Relaxed point defects in TiSi2 (Cmcm)

Each is one defect in a periodic cell, named by the atoms that it adds and removes. Nearby atoms may have rearranged, and its site needn't be the most stable one. Unless it was free, the lattice is the bulk crystal's, which may come from another functional.

Sn in place of one Ti atom (Si36SnTi17), relaxed in r2SCAN:
54
Lattice="5.2892 -6.7547 3.5666 5.2892 6.7547 3.5666 0 0 10.6998" pbc="T T T"
Ti 3.544 -1.405 2.68
Si 1.837 0.73 2.719
Si 3.53 3.373 2.696
Sn 5.289 -5.341 4.458
Si 3.435 -3.283 4.472
Si 1.775 -0.829 4.478
Si 5.289 -0.755 4.458
Ti 3.543 1.395 4.48
Si 5.289 3.386 4.458
Ti 7.034 -1.405 6.237
Si 8.741 0.73 6.197
Si 1.773 0.779 6.24
Si 5.301 0.806 6.242
Si 3.53 3.383 6.243
Si 7.049 3.373 6.221
Ti 5.286 5.358 6.246
Si 5.285 -3.312 6.324
Ti 3.539 -1.384 6.251
Ti 5.284 -5.363 8.03
Si 3.51 -3.383 8.037
Si 7.062 -3.384 8.04
Si 8.769 -0.871 8.027
Si 1.775 -0.814 8.007
Si 5.298 -0.778 8.027
Ti 3.556 1.397 8.003
Ti 7.044 1.417 8.027
Si 5.301 3.409 8.012
Si 5.289 -3.378 9.808
Ti 3.545 -1.401 9.796
Ti 7.034 -1.401 9.82
Si 1.844 0.734 9.765
Si 5.289 0.8 9.808
Si 3.544 3.38 9.784
Si 7.035 3.38 9.832
Ti 5.289 5.375 9.808
Si 8.735 0.734 9.851
Ti 5.295 -5.363 11.586
Si 3.517 -3.384 11.576
Si 7.068 -3.383 11.579
Si 1.809 -0.871 11.589
Si 5.28 -0.778 11.589
Si 8.803 -0.814 11.609
Ti 3.535 1.417 11.589
Ti 7.022 1.397 11.614
Si 5.278 3.409 11.605
Si 5.294 -3.312 13.292
Ti 7.039 -1.384 13.365
Si 5.278 0.806 13.375
Si 8.805 0.779 13.377
Si 7.048 3.383 13.373
Ti 5.293 5.358 13.37
Si 7.143 -3.283 15.144
Si 8.804 -0.829 15.139
Ti 7.035 1.395 15.136

Sn in place of one Si atom (Si35SnTi18), relaxed in r2SCAN:
54
Lattice="5.2892 -6.7547 3.5666 5.2892 6.7547 3.5666 0 0 10.6998" pbc="T T T"
Si 3.444 3.372 2.591
Ti 3.528 -1.395 2.676
Si 1.756 0.786 2.674
Ti 5.289 -5.36 4.458
Si 3.55 -3.375 4.492
Si 1.77 -0.783 4.47
Si 5.289 -0.802 4.458
Ti 3.476 1.345 4.461
Sn 5.289 3.386 4.458
Si 5.311 -3.381 6.244
Ti 3.533 -1.399 6.246
Ti 7.051 -1.395 6.241
Si 1.755 0.793 6.249
Si 5.292 0.766 6.24
Si 8.822 0.786 6.242
Si 3.446 3.374 6.328
Si 7.134 3.372 6.325
Ti 5.288 5.41 6.302
Ti 5.293 -5.357 8.027
Si 3.555 -3.375 7.997
Si 7.059 -3.374 8.03
Si 1.771 -0.783 8.017
Si 5.293 -0.796 8.029
Si 8.821 -0.769 8.029
Ti 3.524 1.391 8.031
Ti 7.057 1.392 8.033
Si 5.291 3.379 8.027
Si 5.289 -3.38 9.808
Ti 3.53 -1.391 9.803
Ti 7.049 -1.391 9.813
Si 1.762 0.796 9.801
Si 5.289 0.788 9.808
Si 8.817 0.796 9.815
Si 3.528 3.376 9.805
Si 7.051 3.376 9.811
Ti 5.289 5.36 9.808
Ti 5.285 -5.357 11.59
Si 3.52 -3.374 11.586
Si 7.023 -3.375 11.62
Si 1.758 -0.769 11.588
Si 5.285 -0.796 11.588
Si 8.807 -0.783 11.6
Ti 3.522 1.392 11.583
Ti 7.055 1.391 11.585
Si 5.287 3.379 11.589
Si 7.132 3.374 13.288
Ti 5.29 5.41 13.315
Si 5.268 -3.381 13.372
Ti 7.045 -1.399 13.371
Si 5.287 0.766 13.376
Si 8.823 0.793 13.367
Si 7.028 -3.375 15.124
Si 8.808 -0.783 15.146
Ti 7.102 1.345 15.156
